Relaxed point defects in GaAl4As3P2 (Cmc21)

Each is one defect in a periodic cell, named by the atoms that it adds and removes. Nearby atoms may have rearranged, and its site needn't be the most stable one. Unless it was free, the lattice is the bulk crystal's, which may come from another functional.

Ge in place of one As atom (Al32As23Ga8GeP16, charge +2, atomic moments summing to 1.6 μB), loosely relaxed in r2SCAN:
80
Lattice="-9.8639 -3.4157 6.4926 9.8639 3.4157 6.4926 -9.8639 10.2472 0" pbc="T T T"
As -3.942 2.267 2.442
As -0.036 2.298 2.433
As -9.864 5.676 2.441
As -5.932 5.682 2.43
P -1.963 5.72 2.432
P -11.808 9.128 2.429
P -7.926 9.123 2.431
As -3.95 9.098 2.419
Al -5.99 1.158 3.23
Al -3.889 4.591 3.23
Ga -0.02 4.622 3.241
Al -13.741 7.994 3.208
Ga -9.875 8 3.225
Al -5.994 7.997 3.23
Al -1.988 1.081 3.308
Al 1.884 1.076 3.312
Al -7.891 4.507 3.305
Al -1.969 7.923 3.307
P -7.941 -2.311 5.684
As -5.928 1.143 5.709
P -1.946 1.126 5.683
P 1.931 1.126 5.685
As -9.869 1.153 5.69
P -11.806 4.534 5.679
P -7.919 4.537 5.684
As -15.794 4.561 5.673
As -3.945 4.57 5.68
As -0.01 4.571 5.696
As 3.932 4.579 5.711
As -13.761 7.958 5.67
As -9.857 7.972 5.68
As -5.934 7.98 5.676
P -1.953 7.958 5.683
P 1.942 7.955 5.686
As -3.947 11.41 5.663
As -0.005 11.387 5.691
Al -5.968 -1.217 6.388
Ga -9.874 -1.167 6.468
Al -11.843 2.329 6.545
Al -7.905 2.332 6.55
Al -3.877 2.257 6.472
Ga -0.013 2.252 6.482
Al 3.865 2.254 6.476
Al -13.744 5.645 6.462
Ga -9.866 5.65 6.473
Al -17.759 5.731 6.545
Al -5.991 5.665 6.473
Al -1.984 5.749 6.548
Al 5.991 5.674 6.484
Al -3.892 9.078 6.463
Ga -0.007 9.063 6.476
Al 3.875 9.079 6.473
Al -11.815 9.168 6.536
Al -7.892 9.16 6.547
Al -1.969 12.587 6.542
Al 1.952 5.754 6.56
Ge -5.942 -1.147 8.94
P -7.93 2.295 8.931
As -3.927 2.265 8.924
As 0 2.284 8.938
As 3.935 2.258 8.928
As -9.868 5.681 8.932
As -5.93 5.676 8.923
P -1.948 5.71 8.926
P 1.946 5.711 8.938
P -11.762 9.144 8.913
P -7.911 9.125 8.926
As -3.938 9.088 8.915
Al -3.882 4.598 9.727
Ga -0.001 4.609 9.727
Al -13.643 7.99 9.708
Ga -9.837 8.001 9.731
Al -5.984 7.997 9.717
Al -1.961 1.098 9.802
Al 1.964 1.087 9.789
Al -5.984 1.242 9.774
Al -7.894 4.513 9.803
Al -1.975 7.919 9.793
P -1.949 1.128 12.177
As -3.943 4.568 12.174

Ge in place of one As atom (Al72As53Ga18GeP36, charge -1), relaxed in r2SCAN:
180
Lattice="9.8639 10.2472 -6.4926 -9.8639 10.2472 6.4926 9.8639 -3.4157 12.9851" pbc="T T T"
P 7.898 9.118 -4.054
Al 5.981 7.992 -3.275
Ga 9.862 8.031 -3.282
Al 7.907 11.348 -3.2
As 3.93 4.56 -0.815
P 1.942 7.95 -0.81
As 5.922 7.976 -0.816
As 9.862 7.987 -0.808
As 3.935 11.397 -0.818
P 7.907 11.359 -0.8
P 1.944 14.786 -0.811
As 5.929 14.808 -0.824
Ga -0.001 2.224 0.048
Al 5.973 5.659 -0.026
Al 3.876 9.078 -0.029
Al 5.987 12.49 -0.027
Ga 9.864 12.485 -0.045
Al 1.973 12.574 0.049
Al 3.888 15.906 -0.032
Al 1.956 5.735 0.058
Al 7.887 9.16 0.054
Al 11.837 9.161 0.052
As 3.955 2.259 2.431
P -1.94 5.728 2.44
P 1.941 5.729 2.439
As 5.921 5.681 2.431
As 9.866 5.681 2.44
As -0.001 9.1 2.442
As 3.943 9.11 2.427
P 7.919 9.123 2.44
P 11.811 9.124 2.439
P -1.949 12.546 2.436
P 1.942 12.544 2.437
As 5.929 12.516 2.431
As 9.867 12.512 2.433
As -0.002 15.937 2.445
As 3.945 15.921 2.426
P 1.961 19.367 2.436
Ge -0.002 2.254 2.456
Ga 0.002 4.536 3.194
Al -3.863 4.58 3.206
Al 3.863 4.58 3.207
Al 5.982 7.999 3.218
Ga 9.865 8.008 3.22
Al 13.746 8.002 3.224
Al -3.887 11.422 3.221
Ga -0.005 11.425 3.22
Al 3.883 11.423 3.217
Al 5.989 14.83 3.218
Al 3.88 18.24 3.211
Al 1.955 1.102 3.292
Al 7.889 4.505 3.291
Al -1.98 7.922 3.293
Al 1.979 7.923 3.292
Al 7.897 11.337 3.292
Al 11.836 11.338 3.295
Al -1.974 14.757 3.296
Al 1.971 14.756 3.293
P 1.957 1.112 5.691
As 5.926 1.148 5.669
P 7.915 4.533 5.678
P 11.809 4.534 5.679
As -0.001 4.574 5.684
As 3.934 4.561 5.67
P -1.951 7.95 5.681
P 1.945 7.95 5.68
As -5.927 7.977 5.673
As 5.922 7.977 5.675
As 9.863 7.976 5.688
As 13.805 7.979 5.678
P 17.786 7.951 5.662
P -7.924 11.366 5.662
As -3.942 11.399 5.675
As -0.002 11.396 5.688
As 3.938 11.396 5.675
P 7.917 11.363 5.68
P 11.813 11.365 5.683
P -1.948 14.786 5.682
P 1.945 14.785 5.68
As 5.923 14.809 5.673
As 3.937 18.224 5.67
Al 3.877 2.242 6.467
Al 7.889 2.321 6.54
Al 11.836 2.324 6.541
Ga 9.86 5.646 6.467
Al -1.965 5.735 6.542
Al 1.963 5.734 6.542
Al 5.976 5.656 6.462
Al 13.745 5.662 6.467
Al 17.752 5.756 6.547
Al -3.883 9.079 6.463
Ga -0.005 9.063 6.462
Al 3.876 9.076 6.464
Al 15.862 9.067 6.472
Al -7.889 9.17 6.545
Al 7.889 9.153 6.542
Al 11.837 9.153 6.543
Al -6 12.485 6.47
Al 5.985 12.492 6.464
Ga 9.865 12.479 6.465
Al -1.975 12.574 6.541
Al 1.971 12.574 6.54
Ga -0.003 15.908 6.463
Al 3.88 15.911 6.465
Al 7.891 15.985 6.539
As 5.922 -1.147 8.913
As 3.942 2.266 8.923
P 7.914 2.294 8.923
P 11.808 2.298 8.923
P -1.943 5.712 8.93
P 1.95 5.709 8.929
As 5.925 5.683 8.919
As 9.861 5.683 8.935
As 13.799 5.683 8.922
As -3.936 9.098 8.919
As 0.002 9.096 8.93
As 3.937 9.097 8.92
P 7.913 9.129 8.928
P 11.797 9.128 8.929
As 15.771 9.089 8.925
P -1.933 12.541 8.926
P 1.953 12.544 8.925
As 5.929 12.515 8.919
As 9.865 12.516 8.933
As 3.942 15.932 8.921
P 7.917 15.957 8.922
Al 5.984 1.166 9.718
Ga 9.862 1.188 9.724
Al 13.736 1.165 9.716
Ga 0.002 4.59 9.709
Al 3.882 4.582 9.713
Al 5.982 7.999 9.71
Ga 9.857 8.013 9.717
Al 13.736 8.006 9.708
Al -3.874 11.422 9.704
Ga 0.009 11.424 9.709
Al 3.885 11.416 9.708
Al 5.986 14.832 9.713
Ga 9.861 14.845 9.719
Al 7.89 4.502 9.789
Al 11.835 4.506 9.791
Al -1.973 7.922 9.786
Al 1.972 7.917 9.788
Al 7.894 11.339 9.79
Al 11.839 11.34 9.788
Al 1.976 14.754 9.787
As 5.931 1.142 12.171
As 9.862 1.132 12.171
P 7.914 4.532 12.173
As 0 4.561 12.178
As 3.941 4.561 12.167
P -1.947 7.949 12.172
P 1.945 7.948 12.173
As 5.924 7.979 12.165
As 9.861 7.981 12.184
As 0.002 11.392 12.176
As 3.938 11.394 12.162
P 7.918 11.37 12.175
As 5.926 14.81 12.167
As 9.862 14.818 12.184
Al 3.888 2.241 12.96
Al 7.904 2.318 13.044
Ga 9.859 5.649 12.961
Al 1.973 5.736 13.033
Al 5.984 5.66 12.961
Al -3.883 9.078 12.952
Ga -0.002 9.063 12.965
Al 3.879 9.076 12.956
Al 7.889 9.159 13.036
Al 5.981 12.494 12.959
Ga 9.863 12.492 12.964
As 3.944 2.265 15.415
P 1.943 5.707 15.415
As 5.92 5.693 15.414
As -0.002 9.102 15.426
As 3.934 9.1 15.408
As 5.916 12.505 15.413
Al 3.879 4.583 16.203
Al -1.978 7.92 16.28
Al 1.973 7.916 16.28

Ge in place of one As atom (Al72As53Ga18GeP36, charge +1, atomic moments summing to 1.1 μB), relaxed in r2SCAN:
180
Lattice="9.8639 10.2472 -6.4926 -9.8639 10.2472 6.4926 9.8639 -3.4157 12.9851" pbc="T T T"
P 7.91 9.098 -4.067
Al 5.974 7.982 -3.27
Ga 9.857 8 -3.262
Al 7.898 11.283 -3.157
As 3.942 4.566 -0.82
P 1.951 7.959 -0.816
As 5.931 7.98 -0.817
As 9.865 7.977 -0.797
As 3.943 11.4 -0.817
P 7.911 11.36 -0.787
P 1.945 14.787 -0.815
As 5.926 14.814 -0.818
Al 1.973 5.746 0.036
Al 5.988 5.663 -0.028
Al 3.888 9.082 -0.028
Al 5.982 12.501 -0.012
Ga 9.863 12.481 -0.008
Al 1.975 12.579 0.048
Al 3.877 15.913 -0.029
Al 11.837 9.146 0.07
Al 7.895 9.15 0.067
Ge -0.014 2.28 2.409
As 3.914 2.269 2.422
P -1.929 5.705 2.426
P 1.97 5.734 2.423
As 5.93 5.678 2.426
As 9.864 5.682 2.443
As 0.003 9.107 2.44
As 3.951 9.105 2.425
P 7.918 9.12 2.447
P 11.811 9.118 2.449
P -1.951 12.54 2.432
P 1.947 12.54 2.433
As 5.925 12.52 2.439
As 0.001 15.927 2.446
As 3.935 15.93 2.426
P 1.932 19.375 2.432
As 9.866 12.517 2.453
Al -3.869 4.587 3.221
Ga 0.038 4.615 3.228
Al 3.884 4.589 3.223
Al 5.984 7.992 3.227
Ga 9.865 8.004 3.232
Al 13.75 7.997 3.227
Al -3.882 11.413 3.22
Ga -0.004 11.434 3.224
Al 3.879 11.417 3.225
Al 5.984 14.837 3.227
Al 3.877 18.247 3.223
Al 7.894 4.502 3.296
Al -1.964 7.924 3.293
Al 1.979 7.94 3.295
Al 7.891 11.335 3.301
Al 11.842 11.334 3.299
Al -1.973 14.748 3.295
Al 1.973 14.747 3.298
Al 1.979 1.069 3.361
P 1.96 1.115 5.721
As 5.926 1.15 5.672
P 7.92 4.54 5.678
P 11.817 4.541 5.676
As 0.006 4.565 5.693
As 3.945 4.562 5.676
As -5.93 7.983 5.675
P -1.946 7.95 5.677
P 1.947 7.951 5.679
As 5.929 7.98 5.678
As 9.869 7.975 5.695
As 13.808 7.984 5.681
P 17.781 7.953 5.654
P -7.931 11.375 5.665
As -3.94 11.398 5.677
As 0.002 11.391 5.689
As 3.941 11.394 5.678
P 7.92 11.368 5.683
P 11.815 11.371 5.681
P -1.944 14.786 5.678
P 1.947 14.784 5.682
As 5.927 14.812 5.679
As 3.937 18.228 5.676
Al 3.895 2.252 6.486
Al 7.895 2.33 6.533
Al 11.844 2.33 6.531
Ga 9.869 5.648 6.467
Al -1.973 5.742 6.546
Al 1.986 5.743 6.546
Al 5.99 5.665 6.469
Al 13.752 5.666 6.464
Al 17.759 5.752 6.531
Al -3.883 9.078 6.463
Ga 0.001 9.065 6.47
Al 3.885 9.078 6.468
Al 15.863 9.08 6.459
Al -7.898 9.171 6.535
Al 7.897 9.158 6.544
Al 11.841 9.163 6.542
Al -5.999 12.493 6.454
Al 5.987 12.495 6.469
Ga 9.867 12.481 6.47
Al -1.97 12.576 6.537
Al 1.975 12.574 6.541
Ga 0.001 15.896 6.472
Al 3.881 15.909 6.468
Al 7.896 15.99 6.537
As 5.923 -1.146 8.915
As 3.946 2.269 8.935
P 7.917 2.296 8.914
P 11.82 2.298 8.913
P -1.946 5.711 8.93
P 1.951 5.708 8.928
As 5.93 5.682 8.922
As 9.865 5.686 8.932
As 13.806 5.682 8.919
As -3.945 9.097 8.918
As -0.001 9.101 8.935
As 3.943 9.097 8.921
P 7.925 9.126 8.927
P 11.825 9.127 8.926
As 15.824 9.095 8.921
P -1.956 12.543 8.92
P 1.941 12.542 8.925
As 5.926 12.515 8.922
As 9.866 12.518 8.936
As 3.94 15.931 8.922
P 7.918 15.956 8.919
Al 5.991 1.167 9.715
Ga 9.869 1.194 9.698
Al 13.743 1.161 9.71
Ga 0.003 4.6 9.72
Al 3.886 4.586 9.717
Al 5.99 7.998 9.711
Ga 9.873 8.011 9.715
Al 13.756 7.995 9.714
Al -3.887 11.413 9.714
Ga -0.006 11.428 9.714
Al 3.879 11.415 9.708
Al 5.987 14.832 9.711
Ga 9.863 14.846 9.714
Al 7.895 4.502 9.786
Al 11.836 4.505 9.785
Al -1.973 7.924 9.788
Al 1.974 7.921 9.785
Al 7.895 11.336 9.787
Al 11.84 11.338 9.787
Al 1.975 14.751 9.786
As 9.869 1.156 12.149
As 5.929 1.151 12.169
P 7.919 4.541 12.171
As 0.003 4.56 12.182
As 3.94 4.568 12.169
P -1.946 7.955 12.171
P 1.949 7.951 12.168
As 5.929 7.981 12.165
As 9.868 7.979 12.18
As 0.004 11.392 12.178
As 3.944 11.398 12.161
P 7.92 11.369 12.171
As 5.929 14.811 12.165
As 9.864 14.807 12.181
Ga 9.848 -1.16 12.974
Al 3.885 2.252 12.957
Al 7.904 2.326 13.022
Al 1.975 5.743 13.032
Al 5.985 5.665 12.956
Ga 9.866 5.653 12.959
Al -3.88 9.081 12.956
Ga 0.005 9.066 12.958
Al 3.884 9.081 12.95
Al 7.894 9.16 13.032
Al 5.988 12.496 12.957
Ga 9.863 12.483 12.965
As 3.947 2.263 15.413
P 1.946 5.707 15.415
As 5.925 5.676 15.412
As -0.001 9.108 15.422
As 3.938 9.093 15.405
As 5.924 12.503 15.411
Al 3.878 4.582 16.204
Al -1.976 7.919 16.264
Al 1.969 7.92 16.27

Ge in place of one As atom (Al72As53Ga18GeP36, atomic moments summing to 0.5 μB), relaxed in r2SCAN:
180
Lattice="9.8639 10.2472 -6.4926 -9.8639 10.2472 6.4926 9.8639 -3.4157 12.9851" pbc="T T T"
P 7.92 9.099 -4.063
Al 5.981 7.986 -3.269
Ga 9.865 7.988 -3.268
Al 7.922 11.279 -3.153
As 3.931 4.568 -0.818
P 1.947 7.959 -0.811
As 5.926 7.977 -0.814
As 9.866 7.977 -0.8
As 3.945 11.4 -0.819
P 7.92 11.355 -0.784
P 1.947 14.785 -0.811
As 5.932 14.814 -0.819
Ga 0.004 2.245 -0.003
Al 5.978 5.659 -0.025
Al 3.883 9.081 -0.026
Al 5.987 12.5 -0.021
Ga 9.867 12.499 -0.022
Al 1.975 12.576 0.049
Al 3.884 15.908 -0.029
Al 1.96 5.746 0.052
Al 7.894 9.146 0.066
Al 11.838 9.147 0.067
Ge 0.01 2.312 2.413
As 3.88 2.264 2.427
P -1.945 5.742 2.436
P 1.938 5.738 2.436
As 5.915 5.676 2.43
As 9.861 5.677 2.442
As 0 9.108 2.442
As 3.944 9.108 2.428
P 7.919 9.118 2.447
P 11.81 9.121 2.448
P -1.95 12.543 2.435
P 1.946 12.54 2.435
As 5.93 12.515 2.432
As 9.865 12.515 2.444
As 0.001 15.916 2.442
As 3.943 15.916 2.427
P 1.949 19.34 2.43
Al -3.859 4.593 3.218
Ga -0.009 4.584 3.216
Al 3.854 4.589 3.217
Al 5.978 7.995 3.223
Ga 9.865 8.003 3.227
Al 13.749 8 3.227
Al -3.888 11.422 3.221
Ga -0.005 11.43 3.221
Al 3.882 11.42 3.221
Al 5.989 14.83 3.224
Al 3.885 18.229 3.22
Al 1.936 1.026 3.339
Al 7.884 4.504 3.295
Al -1.977 7.937 3.297
Al 1.974 7.934 3.296
Al 7.894 11.334 3.298
Al 11.837 11.338 3.299
Al -1.975 14.749 3.298
Al 1.975 14.747 3.298
P 1.949 1.106 5.71
As 5.921 1.151 5.669
P 7.917 4.538 5.678
P 11.813 4.54 5.679
As -0.001 4.58 5.694
As 3.933 4.566 5.673
As -5.924 7.978 5.672
P -1.949 7.955 5.683
P 1.943 7.956 5.682
As 5.923 7.98 5.677
As 9.869 7.979 5.692
As 13.813 7.983 5.682
P 17.791 7.951 5.657
P -7.923 11.364 5.656
As -3.946 11.401 5.677
As -0.004 11.4 5.688
As 3.938 11.397 5.676
P 7.918 11.364 5.682
P 11.814 11.368 5.684
P -1.948 14.785 5.683
P 1.947 14.783 5.683
As 5.925 14.81 5.676
As 3.939 18.224 5.674
Al 3.882 2.252 6.471
Al 7.889 2.328 6.537
Al 11.838 2.329 6.538
Al 1.968 5.745 6.547
Al 5.98 5.662 6.465
Ga 9.865 5.651 6.466
Al 13.75 5.664 6.465
Al 17.761 5.75 6.534
Al -3.883 9.082 6.464
Ga -0.004 9.071 6.466
Al 3.878 9.079 6.466
Al 15.872 9.078 6.459
Al -7.89 9.164 6.535
Al 7.894 9.154 6.543
Al 11.844 9.158 6.543
Al -6.005 12.494 6.458
Al 5.985 12.493 6.466
Ga 9.865 12.482 6.464
Al -1.979 12.576 6.542
Al 1.97 12.574 6.542
Ga -0.002 15.897 6.469
Al 3.882 15.909 6.469
Al 7.893 15.988 6.537
Al -1.968 5.745 6.551
As 5.923 -1.145 8.916
As 3.94 2.27 8.924
P 7.914 2.301 8.919
P 11.812 2.304 8.919
P -1.946 5.714 8.934
P 1.95 5.715 8.931
As 5.926 5.685 8.919
As 9.867 5.684 8.933
As 13.812 5.686 8.92
As -3.944 9.098 8.92
As 0 9.098 8.932
As 3.943 9.1 8.92
P 7.926 9.129 8.927
P 11.828 9.128 8.929
As 15.848 9.097 8.921
P -1.965 12.54 8.927
P 1.939 12.542 8.926
As 5.925 12.514 8.92
As 9.866 12.512 8.931
As 3.94 15.931 8.923
P 7.919 15.955 8.919
Al 5.986 1.171 9.714
Ga 9.862 1.194 9.71
Al 13.736 1.169 9.713
Ga 0.003 4.597 9.713
Al 3.882 4.587 9.715
Al 5.989 8.001 9.711
Ga 9.872 8.01 9.715
Al 13.77 8.001 9.713
Al -3.91 11.414 9.709
Ga -0.01 11.423 9.712
Al 3.878 11.417 9.709
Al 5.986 14.832 9.71
Ga 9.864 14.841 9.712
Al 7.891 4.508 9.789
Al 11.838 4.51 9.79
Al -1.973 7.925 9.79
Al 1.975 7.924 9.79
Al 7.893 11.339 9.788
Al 11.842 11.34 9.789
Al 1.972 14.752 9.788
As 5.934 1.15 12.168
As 9.865 1.151 12.158
P 7.918 4.541 12.173
As 0.001 4.564 12.178
As 3.943 4.564 12.168
P -1.948 7.954 12.173
P 1.946 7.952 12.173
As 5.926 7.981 12.165
As 9.866 7.984 12.181
As -0.001 11.397 12.176
As 3.938 11.398 12.162
P 7.918 11.369 12.173
As 5.93 14.811 12.165
As 9.866 14.81 12.179
Al 3.888 2.246 12.958
Al 7.904 2.329 13.036
Al 1.975 5.739 13.03
Al 5.986 5.665 12.96
Ga 9.863 5.657 12.961
Al -3.882 9.081 12.956
Ga 0 9.068 12.96
Al 3.882 9.081 12.954
Al 7.891 9.159 13.034
Al 5.984 12.495 12.956
Ga 9.864 12.485 12.96
As 3.947 2.262 15.414
P 1.946 5.705 15.412
As 5.919 5.694 15.414
As 0.001 9.106 15.422
As 3.937 9.104 15.407
As 5.923 12.505 15.411
Al 3.882 4.583 16.202
Al -1.973 7.92 16.269
Al 1.973 7.916 16.269
